Relaxed crystal structures

Hf2Zr2O (P4/mmm), relaxed in LDA:
{"group": "P4/mmm", "cell": {"a": 4.461, "c": 4.37}, "sites": [["Hf", "1a", 0, 0, 0], ["Hf", "1c", 0.5, 0.5, 0], ["Zr", "2e", 0, 0.5, 0.5], ["O", "1b", 0, 0, 0.5]]}

Hf16Zr16Ni (P4/mmm), no spin, relaxed in r2SCAN:
{"group": "P4/mmm", "cell": {"a": 9.044, "c": 9.127}, "sites": [["Ni", "1a", 0, 0, 0], ["Hf", "4l", 0.2799, 0, 0], ["Hf", "4n", 0.254, 0.5, 0], ["Hf", "4m", 0.2537, 0, 0.5], ["Hf", "4o", 0.2553, 0.5, 0.5], ["Zr", "2g", 0, 0, 0.2828], ["Zr", "2h", 0.5, 0.5, 0.2559], ["Zr", "4i", 0, 0.5, 0.2518], ["Zr", "8r", 0.2456, 0.2456, 0.2451]]}

HfZr (P4/mmm), no spin, relaxed in r2SCAN:
{"group": "P4/mmm", "cell": {"a": 3.184, "c": 4.505}, "sites": [["Hf", "1a", 0, 0, 0], ["Zr", "1d", 0.5, 0.5, 0.5]]}
